Relaxed structures: SrRuP

Biaxial strain was applied to SrRuP in the (001) plane. Positive strain is tensile. Indices refer to the conventional cell of the ordered crystal (P4/nmm). The atoms and the rest of the lattice relaxed, so that the only stress is the imposed one.

SrRuP (P4/nmm), relaxed in HSE06 (our DFT code):
{"group": "P4/nmm", "origin": 2, "cell": {"a": 4.016, "c": 9.028}, "sites": [["P", "2c", 0.25, 0.25, 0.1271], ["Ru", "2a", 0.25, 0.75, 0], ["Sr", "2c", 0.25, 0.25, 0.7065]]}

SrRuP (P4/nmm), -0.8% biaxial strain in the (001) plane, relaxed in r2SCAN (our DFT code):
{"group": "P4/nmm", "origin": 2, "cell": {"a": 3.987, "c": 9.144}, "sites": [["P", "2c", 0.25, 0.25, 0.1301], ["Ru", "2a", 0.25, 0.75, 0], ["Sr", "2c", 0.25, 0.25, 0.7037]]}

SrRuP (P4/nmm), -0.8% biaxial strain in the (001) plane, relaxed in PBEsol (our DFT code):
{"group": "P4/nmm", "origin": 2, "cell": {"a": 3.966, "c": 8.865}, "sites": [["P", "2c", 0.25, 0.25, 0.135], ["Ru", "2a", 0.25, 0.75, 0], ["Sr", "2c", 0.25, 0.25, 0.6996]]}

SrRuP (P4/nmm), -0.8% biaxial strain in the (001) plane, relaxed in HSE06 (our DFT code):
{"group": "P4/nmm", "origin": 2, "cell": {"a": 3.984, "c": 9.076}, "sites": [["P", "2c", 0.25, 0.25, 0.1279], ["Ru", "2a", 0.25, 0.75, 0], ["Sr", "2c", 0.25, 0.25, 0.7055]]}

SrRuP (P4/nmm), -1.6% biaxial strain in the (001) plane, relaxed in r2SCAN (our DFT code):
{"group": "P4/nmm", "origin": 2, "cell": {"a": 3.955, "c": 9.201}, "sites": [["P", "2c", 0.25, 0.25, 0.131], ["Ru", "2a", 0.25, 0.75, 0], ["Sr", "2c", 0.25, 0.25, 0.7025]]}

SrRuP (P4/nmm), -1.6% biaxial strain in the (001) plane, relaxed in PBEsol (our DFT code):
{"group": "P4/nmm", "origin": 2, "cell": {"a": 3.934, "c": 8.936}, "sites": [["P", "2c", 0.25, 0.25, 0.1359], ["Ru", "2a", 0.25, 0.75, 0], ["Sr", "2c", 0.25, 0.25, 0.6986]]}

SrRuP (P4/nmm), -1.6% biaxial strain in the (001) plane, relaxed in TM (VASP):
{"group": "P4/nmm", "origin": 2, "cell": {"a": 3.942, "c": 8.99}, "sites": [["P", "2c", 0.25, 0.25, 0.1368], ["Ru", "2a", 0.25, 0.75, 0], ["Sr", "2c", 0.25, 0.25, 0.6989]]}

SrRuP (P4/nmm), -1.6% biaxial strain in the (001) plane, relaxed in HSE06 (our DFT code):
{"group": "P4/nmm", "origin": 2, "cell": {"a": 3.952, "c": 9.132}, "sites": [["P", "2c", 0.25, 0.25, 0.1287], ["Ru", "2a", 0.25, 0.75, 0], ["Sr", "2c", 0.25, 0.25, 0.704]]}

SrRuP (P4/nmm), -2.4% biaxial strain in the (001) plane, relaxed in r2SCAN (our DFT code):
{"group": "P4/nmm", "origin": 2, "cell": {"a": 3.923, "c": 9.256}, "sites": [["P", "2c", 0.25, 0.25, 0.1319], ["Ru", "2a", 0.25, 0.75, 0], ["Sr", "2c", 0.25, 0.25, 0.7011]]}

SrRuP (P4/nmm), -2.4% biaxial strain in the (001) plane, relaxed in PBEsol (our DFT code):
{"group": "P4/nmm", "origin": 2, "cell": {"a": 3.902, "c": 9.007}, "sites": [["P", "2c", 0.25, 0.25, 0.1368], ["Ru", "2a", 0.25, 0.75, 0], ["Sr", "2c", 0.25, 0.25, 0.6979]]}

SrRuP (P4/nmm), -2.4% biaxial strain in the (001) plane, relaxed in TM (VASP):
{"group": "P4/nmm", "origin": 2, "cell": {"a": 3.91, "c": 9.051}, "sites": [["P", "2c", 0.25, 0.25, 0.1377], ["Ru", "2a", 0.25, 0.75, 0], ["Sr", "2c", 0.25, 0.25, 0.6978]]}

SrRuP (P4/nmm), -2.4% biaxial strain in the (001) plane, relaxed in HSE06 (our DFT code):
{"group": "P4/nmm", "origin": 2, "cell": {"a": 3.92, "c": 9.187}, "sites": [["P", "2c", 0.25, 0.25, 0.1296], ["Ru", "2a", 0.25, 0.75, 0], ["Sr", "2c", 0.25, 0.25, 0.7022]]}

SrRuP (P4/nmm), -2.4% biaxial strain in the (001) plane, other dimensions held, relaxed in r2SCAN (our DFT code):
{"group": "P4/nmm", "origin": 2, "cell": {"a": 3.923, "c": 9.086}, "sites": [["P", "2c", 0.25, 0.25, 0.1342], ["Ru", "2a", 0.25, 0.75, 0], ["Sr", "2c", 0.25, 0.25, 0.6978]]}

SrRuP (P4/nmm), -2.4% biaxial strain in the (001) plane, other dimensions held, relaxed in PBEsol (our DFT code):
{"group": "P4/nmm", "origin": 2, "cell": {"a": 3.902, "c": 8.793}, "sites": [["P", "2c", 0.25, 0.25, 0.1398], ["Ru", "2a", 0.25, 0.75, 0], ["Sr", "2c", 0.25, 0.25, 0.6933]]}

SrRuP (P4/nmm), -2.4% biaxial strain in the (001) plane, other dimensions held, relaxed in HSE06 (our DFT code):
{"group": "P4/nmm", "origin": 2, "cell": {"a": 3.92, "c": 9.027}, "sites": [["P", "2c", 0.25, 0.25, 0.1317], ["Ru", "2a", 0.25, 0.75, 0], ["Sr", "2c", 0.25, 0.25, 0.6992]]}
